Relaxed crystal structures

La8MgCo6 (R-3), relaxed in r2SCAN:
{"group": "R-3", "cell": {"a": 9.231, "c": 16.001}, "sites": [["Mg", "3a", 0, 0, 0], ["La", "6c", 0, 0, 0.2078], ["La", "18f", 0.0961, 0.3816, 0.0727], ["Co", "18f", 0.9107, 0.6928, 0.109]]}

La8MgNi6 (R-3), no spin, relaxed in r2SCAN:
{"group": "R-3", "cell": {"a": 8.91, "c": 16.402}, "sites": [["Mg", "3a", 0, 0, 0], ["La", "6c", 0, 0, 0.2006], ["La", "18f", 0.0867, 0.3858, 0.0733], ["Ni", "18f", 0.9343, 0.6865, 0.1013]]}

La4Co3RhGe4 (P-42m), relaxed in r2SCAN:
{"group": "P-42m", "cell": {"a": 6.059, "c": 6.971}, "sites": [["Rh", "1a", 0, 0, 0], ["Co", "1d", 0.5, 0.5, 0], ["Co", "2e", 0.5, 0, 0], ["Ge", "4n", 0.2576, 0.2576, 0.1822], ["La", "4n", 0.249, 0.249, 0.6938]]}

La2FeNiSi2 (P4/nmm), relaxed in r2SCAN:
{"group": "P4/nmm", "origin": 2, "cell": {"a": 4.165, "c": 14.132}, "sites": [["Fe", "2a", 0.75, 0.25, 0], ["Ni", "2b", 0.75, 0.25, 0.5], ["Si", "2c", 0.25, 0.25, 0.0866], ["Si", "2c", 0.25, 0.25, 0.5808], ["La", "2c", 0.25, 0.25, 0.3458], ["La", "2c", 0.25, 0.25, 0.8419]]}

La4FeCo2NiSi4 (P-42m), relaxed in r2SCAN:
{"group": "P-42m", "cell": {"a": 5.793, "c": 7.221}, "sites": [["Fe", "1a", 0, 0, 0], ["Ni", "1d", 0.5, 0.5, 0], ["Co", "2e", 0.5, 0, 0], ["Si", "4n", 0.2482, 0.2482, 0.1628], ["La", "4n", 0.2517, 0.2517, 0.6912]]}

La2FeNiSi2 (P-4m2), relaxed in r2SCAN:
{"group": "P-4m2", "cell": {"a": 4.179, "c": 6.977}, "sites": [["Fe", "1a", 0, 0, 0], ["Ni", "1b", 0.5, 0.5, 0], ["Si", "2g", 0, 0.5, 0.1667], ["La", "2g", 0, 0.5, 0.6866]]}

La4Fe3ZnSi4 (P-42m), relaxed in r2SCAN:
{"group": "P-42m", "cell": {"a": 5.938, "c": 7.136}, "sites": [["Zn", "1a", 0, 0, 0], ["Fe", "1d", 0.5, 0.5, 0], ["Fe", "2e", 0.5, 0, 0], ["Si", "4n", 0.2563, 0.2563, 0.1803], ["La", "4n", 0.2492, 0.2492, 0.6771]]}

La2FeNiSi2 (Pccm), relaxed in r2SCAN:
{"group": "Pccm", "cell": {"a": 6.972, "b": 5.912, "c": 5.902}, "sites": [["Fe", "2e", 0, 0, 0.25], ["Ni", "2g", 0, 0.5, 0.25], ["Si", "4q", 0.1666, 0.2476, 0], ["La", "4q", 0.6863, 0.2559, 0]]}
